Relaxed structures: Pm-3m SmRh(110) on F-43m AlSb(110)

3 cells of SmRh(110) on 2 of AlSb(110), with [1-11] along [001]; the film is strained by +2.6% and +2.6% in the plane and −2.5% along its normal. The learned potential PET-MAD placed the film on the substrate, for up to three pairs of terminations. DFT then relaxed up to 6 Å on each side of the interface, with the rest of the substrate held and the rest of the film rigid, and the same atoms of each slab alone.

The interface (22 Al, 15 Rh, 22 Sb and 15 Sm atoms), relaxed in r2SCAN+rVV10:
74
Lattice="0 6.1652 0 -8.7189 0 0 0 0 48" pbc="T T F"
Sb -6.543 1.735 7.287
Sb -2.184 1.735 7.287
Al -4.366 0.486 8.097
Al -0.007 0.486 8.097
Al -6.537 3.056 9.614
Al -2.177 3.056 9.614
Sb -8.717 4.606 9.753
Sb -4.357 4.606 9.753
Al -4.36 0.02 11.913
Al -0.001 0.02 11.913
Sb -6.538 1.57 11.867
Sb -2.178 1.57 11.867
Al -6.539 3.083 14.07
Al -2.18 3.083 14.07
Sb -4.359 4.624 14.07
Sb 0 4.624 14.07
Al -4.359 0 16.25
Al 0 0 16.25
Sb -6.539 1.541 16.25
Sb -2.18 1.541 16.25
Al -6.539 3.083 18.429
Al -2.18 3.083 18.429
Sb -4.359 4.624 18.429
Sb 0 4.624 18.429
Al -4.359 0 20.609
Al 0 0 20.609
Sb -6.539 1.541 20.609
Sb -2.18 1.541 20.609
Al -6.539 3.083 22.789
Al -2.18 3.083 22.789
Sb -4.359 4.624 22.789
Sb 0 4.624 22.789
Sb -2.191 1.524 24.939
Al -8.715 0.015 24.959
Sb -6.522 1.524 24.953
Al -4.356 6.139 24.981
Al -6.538 3.069 27.111
Al -2.176 3.106 27.067
Sb -8.7 4.606 27.106
Sb -4.367 4.615 27.189
Sb -2.072 1.486 29.18
Al -4.313 0.131 29.29
Sb -6.536 1.667 29.358
Al -0.193 5.702 29.522
Sm -3.197 3.778 31.296
Rh -3.334 0.506 31.544
Sm -0.146 1.961 31.548
Sm -6.304 5.636 31.57
Rh -5.885 2.907 31.689
Rh -0.455 4.78 31.753
Rh -1.783 2.805 33.83
Rh -4.631 4.766 33.831
Rh -7.566 0.676 33.903
Sm -4.652 1.693 33.85
Sm -1.776 5.884 33.887
Sm -7.557 3.766 34.021
Rh -3.2 0.704 36.256
Sm -0.293 1.731 36.256
Rh -6.106 2.759 36.256
Sm -3.2 3.786 36.256
Rh -0.293 4.814 36.256
Sm -6.106 5.841 36.256
Sm -4.65 1.731 38.538
Sm -7.557 3.786 38.538
Sm -1.744 5.841 38.538
Rh -7.561 0.703 38.627
Rh -1.748 2.758 38.627
Rh -4.654 4.813 38.627
Rh -3.199 0.699 40.637
Rh -6.106 2.755 40.637
Rh -0.293 4.809 40.637
Sm -0.291 1.735 40.856
Sm -3.197 3.79 40.856
Sm -6.104 5.845 40.856

The strained slab of Pm-3m SmRh(110) alone (15 Rh and 15 Sm atoms), relaxed in r2SCAN+rVV10:
30
Lattice="0 6.1652 0 -8.7189 0 0 0 0 22.4" pbc="T T F"
Sm -0.275 1.739 6.418
Sm -3.179 3.796 6.417
Sm -6.087 5.849 6.418
Rh -3.042 0.904 6.744
Rh -5.946 2.963 6.744
Rh -0.137 5.012 6.744
Rh -7.532 0.725 8.774
Rh -1.719 2.78 8.775
Rh -4.625 4.835 8.776
Sm -4.636 1.73 8.851
Sm -7.542 3.785 8.852
Sm -1.73 5.84 8.852
Rh -3.211 0.666 11.202
Sm -0.305 1.694 11.202
Rh -6.118 2.721 11.202
Sm -3.211 3.749 11.202
Rh -0.305 4.776 11.202
Sm -6.118 5.804 11.202
Sm -4.662 1.693 13.484
Sm -7.568 3.748 13.484
Sm -1.756 5.803 13.484
Rh -7.572 0.665 13.573
Rh -1.76 2.72 13.573
Rh -4.666 4.775 13.573
Rh -3.211 0.662 15.583
Rh -6.117 2.717 15.583
Rh -0.305 4.772 15.583
Sm -0.302 1.697 15.803
Sm -3.209 3.752 15.803
Sm -6.115 5.808 15.803
